Relaxed surfaces of CrPO5 (Pnma)

Miller indices refer to the conventional cell with roughly a = 7.6 Å, b = 6.1 Å, c = 6.9 Å. A slab's termination, or an adsorbate's site, needn't be the most stable one. Unless it was free, the lattice is the bulk crystal's, which may come from another functional.

A (101) slab (8 Cr, 40 O and 8 P atoms), relaxed in r2SCAN+rVV10:
56
Lattice="6.0032 0 0 0 10.3973 0 0 0 24.7077" pbc="T T F"
O 4.502 0.026 7.117
O 0.275 8.681 7.928
O 2.726 8.681 7.928
Cr 4.502 9.151 7.965
O 1.501 5.313 8.058
O 1.501 0.43 8.442
O 4.502 6.899 8.426
P 1.501 9.322 8.634
O 3.275 2.145 9.014
O 5.73 2.145 9.014
O 4.502 4.322 9.303
P 1.501 5.216 9.521
Cr 1.501 1.981 9.58
P 4.502 2.832 9.644
O 4.502 9.731 9.659
Cr 4.502 6.106 9.777
O 1.501 3.741 10.08
O 1.501 8.902 10.097
O 0.28 5.92 10.24
O 2.722 5.92 10.24
O 1.501 1.254 10.936
O 4.502 7.563 10.988
P 4.502 9.073 11.086
O 4.502 2.588 11.158
O 3.29 9.616 11.842
O 5.715 9.616 11.842
Cr 1.501 9.12 11.956
O 4.502 4.988 12.253
O 1.501 7.671 12.452
Cr 4.502 3.538 12.749
O 0.288 3.042 12.863
O 2.713 3.042 12.863
O 1.501 10.071 13.546
P 1.501 3.586 13.619
O 1.501 5.096 13.716
O 4.502 1.008 13.768
O 3.281 6.739 14.463
O 5.724 6.739 14.463
O 4.502 3.757 14.608
O 4.502 8.918 14.624
Cr 1.501 6.553 14.926
O 1.501 2.928 15.046
Cr 4.502 0.281 15.125
P 1.501 9.828 15.06
P 4.502 7.443 15.182
O 1.501 8.337 15.401
O 0.273 0.117 15.69
O 2.728 0.117 15.69
P 4.502 3.337 16.071
O 4.502 1.831 16.263
O 1.501 5.76 16.277
O 4.502 7.346 16.645
Cr 1.501 3.507 16.74
O 3.277 3.978 16.777
O 5.728 3.978 16.777
O 1.501 2.235 17.587

A (001) slab (8 Cr, 40 O and 8 P atoms), relaxed in r2SCAN+rVV10:
56
Lattice="6.0032 0 0 0 7.7561 0 0 0 28.2125" pbc="T T F"
O 3.25 3.043 7.201
O 5.755 3.043 7.201
Cr 1.501 2.798 7.785
O 1.501 1.265 7.953
P 4.502 3.043 8.106
O 1.501 4.919 8.211
O 4.502 4.331 8.913
O 4.502 1.809 9.001
O 1.501 3.056 9.633
P 1.501 4.633 9.696
O 4.502 6.885 9.743
Cr 4.502 5.47 10.346
O 0.31 5.111 10.544
O 2.692 5.111 10.544
O 0.271 0.897 10.633
O 2.731 0.897 10.633
Cr 4.502 1.419 10.855
O 4.502 2.862 11.378
P 1.501 0.892 11.56
O 4.502 5.721 12.181
O 1.501 7.352 12.371
O 4.502 0.474 12.481
O 1.501 2.123 12.468
P 4.502 6.874 13.19
O 1.501 4.889 13.344
Cr 1.501 6.321 13.905
O 3.296 2.879 14.073
O 5.709 2.879 14.073
O 3.296 6.757 14.136
O 5.709 6.757 14.136
Cr 1.501 2.443 14.305
O 1.501 1.011 14.865
P 4.502 2.997 15.019
O 4.502 4.352 15.729
O 1.501 6.001 15.742
O 1.501 3.475 15.839
O 4.502 1.844 16.029
P 1.501 4.77 16.65
O 4.502 6.74 16.832
Cr 4.502 5.298 17.355
O 0.271 4.776 17.577
O 2.73 4.776 17.577
O 0.31 1.234 17.666
O 2.692 1.234 17.666
Cr 4.502 1.593 17.864
P 1.501 0.756 18.514
O 4.502 3.007 18.467
O 1.501 6.935 18.576
O 4.502 5.687 19.209
O 4.502 0.453 19.295
O 1.501 1.042 19.999
P 4.502 6.921 20.104
O 1.501 5.144 20.256
Cr 1.501 6.677 20.424
O 3.25 6.922 21.009
O 5.755 6.922 21.009

A (102) slab (16 Cr, 80 O and 16 P atoms, net moment 0.4 μB), relaxed in r2SCAN+rVV10 with the first 47 atoms held:
112
Lattice="6.0032 0 0 0 16.9874 0 0 0 28.6306" pbc="T T F"
O 1.501 7.636 11.577
O 4.502 15.766 11.74
O 0.29 2.3 12.006
O 2.711 2.3 12.006
O 4.502 6.021 12.236
O 1.501 5.268 12.489
O 3.292 8.99 12.719
O 5.713 8.99 12.719
O 1.501 12.511 12.986
O 4.502 3.654 13.148
Cr 1.501 8.683 13.114
O 4.502 0.757 13.463
P 4.502 5.146 13.49
O 0.29 15.712 13.51
O 2.711 15.712 13.51
Cr 4.502 16.211 13.546
P 4.502 9.425 13.562
O 4.502 10.943 13.748
O 4.502 13.598 13.686
O 1.501 10.252 14.14
O 1.501 7.597 14.201
Cr 1.501 4.984 14.342
P 1.501 11.77 14.325
O 1.501 3.45 14.424
O 3.292 5.483 14.377
O 5.713 5.483 14.377
P 1.501 16.049 14.397
O 1.501 0.553 14.739
Cr 4.502 12.512 14.773
O 4.502 8.684 14.901
O 0.29 12.205 15.168
O 2.711 12.205 15.168
O 4.502 15.926 15.398
O 1.501 15.173 15.651
O 3.292 1.907 15.881
O 5.713 1.907 15.881
O 1.501 5.429 16.147
Cr 1.501 1.601 16.276
O 4.502 13.559 16.31
O 4.502 10.662 16.624
P 4.502 2.343 16.724
O 0.29 8.629 16.672
O 2.711 8.629 16.672
Cr 4.502 9.128 16.707
P 4.502 15.051 16.652
O 4.502 6.515 16.847
O 4.502 3.86 16.909
O 0.248 12.836 7.336
O 2.754 12.836 7.336
O 4.502 14.763 7.254
Cr 4.502 13.305 7.75
P 1.501 13.221 8.161
O 1.501 14.708 8.468
O 4.502 11.523 9.042
O 1.501 12.357 9.419
O 4.502 13.823 9.535
O 3.258 16.191 9.576
O 5.747 16.191 9.576
O 1.501 2.423 9.747
Cr 1.501 15.803 10.052
O 4.502 7.718 10.172
O 0.287 5.788 10.327
O 2.715 5.788 10.327
P 4.502 12.419 10.255
P 4.502 16.545 10.414
O 4.502 3.755 10.53
Cr 4.502 6.213 10.472
O 4.502 1.071 10.63
P 1.501 1.854 11.107
O 1.501 14.652 11.074
O 1.501 0.284 11.151
P 1.501 6.135 11.228
Cr 1.501 11.962 11.201
O 3.313 12.352 11.232
O 5.692 12.352 11.232
O 1.501 10.421 11.285
Cr 4.502 2.619 11.599
O 1.501 3.166 17.28
O 1.501 0.525 17.375
P 1.501 4.67 17.485
Cr 1.501 14.863 17.49
O 3.276 15.397 17.517
O 5.729 15.397 17.517
P 1.501 8.867 17.573
O 1.501 13.329 17.56
Cr 4.502 5.392 17.899
O 4.502 1.653 18.057
O 1.501 10.281 18.141
O 0.282 5.09 18.331
O 2.719 5.09 18.331
O 4.502 8.8 18.557
O 1.501 7.8 18.696
O 4.502 13.772 19.315
O 3.309 11.524 19.353
O 5.696 11.524 19.353
O 1.501 15.217 19.361
O 4.502 6.443 19.488
Cr 1.501 11.288 19.701
P 4.502 7.927 19.811
P 4.502 12.319 19.928
O 4.502 16.126 20.081
Cr 1.501 7.75 20.507
O 1.501 12.936 20.464
O 3.269 8.285 20.686
O 5.736 8.285 20.686
P 1.501 14.451 20.67
O 1.501 10.239 20.843
O 1.501 6.269 20.914
Cr 4.502 14.806 20.864
O 4.502 12.653 21.396
O 0.246 14.803 21.501
O 2.756 14.803 21.501

A (100) slab (8 Cr, 40 O and 8 P atoms), relaxed in r2SCAN+rVV10:
56
Lattice="6.0032 0 0 0 6.9243 0 0 0 31.6034" pbc="T T F"
O 4.502 5.773 7.193
O 1.501 0.094 7.95
Cr 4.502 5.517 8.696
O 0.237 5.13 9.141
O 2.764 5.13 9.141
P 1.501 6.108 9.097
O 4.502 0.209 9.468
O 1.501 6.81 10.496
P 4.502 0.865 10.869
O 3.274 1.779 10.949
O 5.731 1.779 10.949
O 4.502 4.368 11.003
Cr 1.501 1.472 11.439
O 1.501 3.328 11.733
O 4.502 6.787 12.012
Cr 4.502 4.962 12.423
O 1.501 0.971 12.893
P 1.501 4.271 12.932
O 0.285 5.216 12.87
O 2.717 5.216 12.87
O 4.502 3.417 13.463
O 1.501 3.514 14.265
O 3.292 1.699 14.84
O 5.713 1.699 14.84
P 4.502 2.642 14.785
O 4.502 5.954 14.89
Cr 1.501 1.943 15.278
O 1.501 0.11 15.607
O 4.502 3.572 15.996
Cr 4.502 5.405 16.325
O 1.501 2.492 16.713
O 0.29 5.161 16.763
O 2.711 5.161 16.763
P 1.501 6.105 16.819
O 4.502 0.052 17.338
O 1.501 6.879 18.14
P 4.502 0.808 18.671
O 3.286 1.753 18.733
O 5.718 1.753 18.733
O 4.502 4.433 18.711
Cr 1.501 1.499 19.18
O 1.501 3.325 19.591
O 4.502 6.791 19.87
Cr 4.502 4.934 20.165
O 1.501 0.906 20.601
P 1.501 4.327 20.734
O 0.272 5.241 20.654
O 2.729 5.241 20.654
O 4.502 3.348 21.107
O 1.501 3.671 22.136
O 3.239 1.667 22.462
O 5.766 1.667 22.462
P 4.502 2.646 22.507
Cr 1.501 2.055 22.907
O 4.502 3.556 23.653
O 1.501 2.311 24.41
